Relaxed crystal structures

C6H12PON3 (R3m), relaxed in r2SCAN+D4:
{"group": "R3m", "cell": {"a": 9.227, "c": 7.296}, "sites": [["C", "9b", 0.086, 0.914, 0], ["C", "9b", 0.2322, 0.7678, 0.4051], ["H", "9b", 0.0851, 0.9149, 0.1495], ["H", "9b", 0.1505, 0.8495, 0.9504], ["H", "18c", 0.1007, 0.3941, 0.3649], ["P", "3a", 0, 0, 0.6224], ["O", "3a", 0, 0, 0.4176], ["N", "9b", 0.2444, 0.7556, 0.6057]]}

C3H6PN (P21/m), relaxed in r2SCAN+D4:
{"group": "P2_1/m", "cell": {"a": 6.23, "b": 10.265, "c": 4.594, "beta": 116.53}, "sites": [["P", "2e", 0.1993, 0.25, 0.9162], ["C", "2e", 0.9226, 0.25, 0.9457], ["N", "2e", 0.7334, 0.25, 0.9359], ["C", "4f", 0.3424, 0.1114, 0.1862], ["H", "4f", 0.5261, 0.1079, 0.2166], ["H", "4f", 0.3447, 0.1235, 0.4229], ["H", "4f", 0.2524, 0.021, 0.0725]]}

P4O6 (Fd-3m), relaxed in r2SCAN+D4:
{"group": "Fd-3m", "origin": 1, "cell": {"a": 11.091}, "sites": [["P", "32e", 0.9055, 0.9055, 0.9055], ["O", "48f", 0.1607, 0, 0]]}

C6H9PN2 (Cm), relaxed in r2SCAN+D4:
{"group": "Cm", "cell": {"a": 7.127, "b": 9.49, "c": 7.8, "beta": 110.8}, "sites": [["P", "2a", 0, 0, 0], ["C", "4b", 0.1763, 0.137, 0.0089], ["N", "4b", 0.2798, 0.2295, 1.0043], ["C", "2a", 0.0236, 0, 0.2445], ["C", "2a", 0.235, 0, 0.3866], ["C", "2a", 0.2388, 0, 0.5835], ["C", "2a", 0.4536, 0, 0.7196], ["H", "4b", 0.9386, 0.0929, 0.2565], ["H", "4b", 0.3168, 0.0923, 0.3664], ["H", "4b", 0.1583, 0.0926, 0.6054], ["H", "4b", 0.5348, 0.0929, 0.7014], ["H", "2a", 0.4601, 0, 0.8612]]}

C3H6PN (P1), relaxed in r2SCAN+D4:
{"group": "P1", "cell": {"a": 5.939, "b": 4.259, "c": 5.787, "alpha": 89.94, "beta": 106.97, "gamma": 62.85}, "sites": [["P", "1a", 0, 0, 0], ["C", "1a", 0.2833, 0.0514, 0.0044], ["N", "1a", 0.4772, 0.0506, -0.0005], ["H", "1a", 0.8203, 0.3713, 0.9391], ["C", "1a", 1.0666, -0.0609, 0.3363], ["C", "1a", 0.3416, 0.6292, 0.4747], ["H", "1a", 0.0407, 0.1871, 0.4057], ["H", "1a", 0.9069, -0.1094, 0.3547], ["H", "1a", 0.3797, 0.3871, 0.3931], ["H", "1a", 0.5005, 0.6932, 0.4773], ["H", "1a", 0.3569, 0.5696, 0.6633]]}

CH2PN (Cm), relaxed in r2SCAN+D4:
{"group": "Cm", "cell": {"a": 5.803, "b": 7.528, "c": 4.154, "beta": 114.16}, "sites": [["P", "2a", 0, 0, 0], ["C", "2a", 0.3257, 0, 0.068], ["N", "2a", 0.5249, 0, 0.0671], ["H", "4b", 0.0315, 0.1385, 0.244]]}

C3H6PN (P1), relaxed in r2SCAN+D4:
{"group": "P1", "cell": {"a": 5.854, "b": 4.141, "c": 11.416, "alpha": 77.19, "beta": 77.27, "gamma": 62.26}, "sites": [["P", "1a", 0, 0, 0], ["C", "1a", 0.2869, 0.0507, -0.0008], ["N", "1a", 0.4875, 0.0477, -0.0051], ["H", "1a", 0.8482, 0.3819, 0.9684], ["C", "1a", 0.8985, 0.9593, 0.1671], ["C", "1a", 0.1089, 0.6427, 0.2363], ["C", "1a", 0.0106, 0.5531, 0.3688], ["C", "1a", 0.2249, 0.2348, 0.4348], ["H", "1a", 0.8373, 0.2193, 0.2001], ["H", "1a", 0.7258, 0.9115, 0.1788], ["H", "1a", 0.1898, 0.3954, 0.1923], ["H", "1a", 0.272, 0.7086, 0.2311], ["H", "1a", 0.9302, 0.7976, 0.4144], ["H", "1a", 0.8486, 0.4851, 0.3736], ["H", "1a", 0.3167, -0.0056, 0.3868], ["H", "1a", 0.377, 0.31, 0.4416], ["H", "1a", 0.1498, 0.1506, 0.5264], ["P", "1a", 0.599, 0.5956, 0.6843], ["C", "1a", 0.8789, 0.6297, 0.708], ["N", "1a", 0.0715, 0.639, 0.7124], ["H", "1a", 0.4251, -0.0395, 0.7056], ["H", "1a", 0.5569, 0.4297, 0.8042]]}

C5H10PN (P1), relaxed in r2SCAN+D4:
{"group": "P1", "cell": {"a": 5.88, "b": 4.2, "c": 7.804, "alpha": 97, "beta": 98.91, "gamma": 62.3}, "sites": [["P", "1a", 0, 0, 0], ["C", "1a", 0.2854, 0.0514, 0.0021], ["N", "1a", 0.4828, 0.0484, -0.0009], ["H", "1a", 0.8319, 0.3585, 0.9557], ["C", "1a", 0.9871, 0.0509, 0.2395], ["C", "1a", 0.2338, 0.7775, 0.337], ["C", "1a", 0.2101, 0.7628, 0.5273], ["C", "1a", 0.4603, 0.4844, 0.6183], ["H", "1a", 0.9436, 0.3258, 0.288], ["H", "1a", 0.8217, 1.0091, 0.2552], ["H", "1a", 0.2896, 0.5091, 0.2732], ["H", "1a", 0.3933, 0.8391, 0.3288], ["H", "1a", 0.1569, 0.0288, 0.5938], ["H", "1a", 0.0516, 0.699, 0.5358], ["H", "1a", 0.522, 0.2206, 0.5487], ["H", "1a", 0.6159, 0.5603, 0.6244], ["H", "1a", 0.4391, 0.4536, 0.7505]]}

C5H10PN (P1), relaxed in r2SCAN+D4:
{"group": "P1", "cell": {"a": 9.22, "b": 5.6, "c": 5.506, "alpha": 69.67, "beta": 42.46, "gamma": 69.92}, "sites": [["P", "1a", 0, 0, 0], ["C", "1a", 0.7774, 0.2024, 0.0477], ["C", "1a", 0.0998, 0.2519, -0.0238], ["C", "1a", 0.2586, 0.1326, 0.0173], ["C", "1a", 0.3433, 0.3259, -0.0094], ["N", "1a", 0.4087, 0.4814, -0.0289], ["C", "1a", 0.8436, 0.8537, 0.4774], ["H", "1a", -0.0378, 0.3712, 0.189], ["H", "1a", 0.1804, 0.376, 0.7142], ["H", "1a", 0.1817, 1.0101, 0.2801], ["H", "1a", 0.3946, 1.0085, 0.8114], ["H", "1a", 0.6715, 0.0798, 0.1362], ["H", "1a", 0.6812, 0.3361, 0.2423], ["H", "1a", 0.841, 0.3134, 0.7862], ["H", "1a", 0.7415, -0.0002, 0.657], ["H", "1a", 0.9535, 0.737, 0.5063], ["H", "1a", 0.74, 0.7281, 0.5641]]}

C5H10PN (Cm), relaxed in r2SCAN+D4:
{"group": "Cm", "cell": {"a": 8.101, "b": 11.777, "c": 4.353, "beta": 124.82}, "sites": [["P", "2a", 0, 0, 0], ["C", "2a", 0.7642, 0, -0.0565], ["N", "2a", 0.6005, 0, 0.8618], ["C", "4b", 0.123, 0.1218, 0.3186], ["C", "4b", 1.0194, 0.234, 0.1388], ["H", "4b", 0.1329, 0.1059, 0.5758], ["H", "4b", 0.2765, 0.1201, 0.3926], ["H", "4b", 1.0085, 0.2494, 0.8807], ["H", "4b", 0.867, 0.2354, 0.0702], ["H", "4b", 0.1017, 0.3052, 0.3257]]}

C5H10PN (Pm), relaxed in r2SCAN+D4:
{"group": "Pm", "cell": {"a": 6.184, "b": 9.614, "c": 4.495, "beta": 116.77}, "sites": [["P", "1a", 0, 0, 0], ["C", "1a", 0.7223, 0, 0.0318], ["N", "1a", 0.5318, 0, 1.0221], ["C", "2c", 0.1453, 0.1501, 0.2747], ["C", "2c", 1.0188, 0.2868, 0.1246], ["H", "2c", 0.1543, 0.1311, 0.5192], ["H", "2c", 0.3304, 0.1492, 0.304], ["H", "2c", 1.011, 0.3055, 0.8804], ["H", "2c", 0.8337, 0.2882, 0.0949], ["H", "2c", 0.1157, 0.3735, 0.286]]}
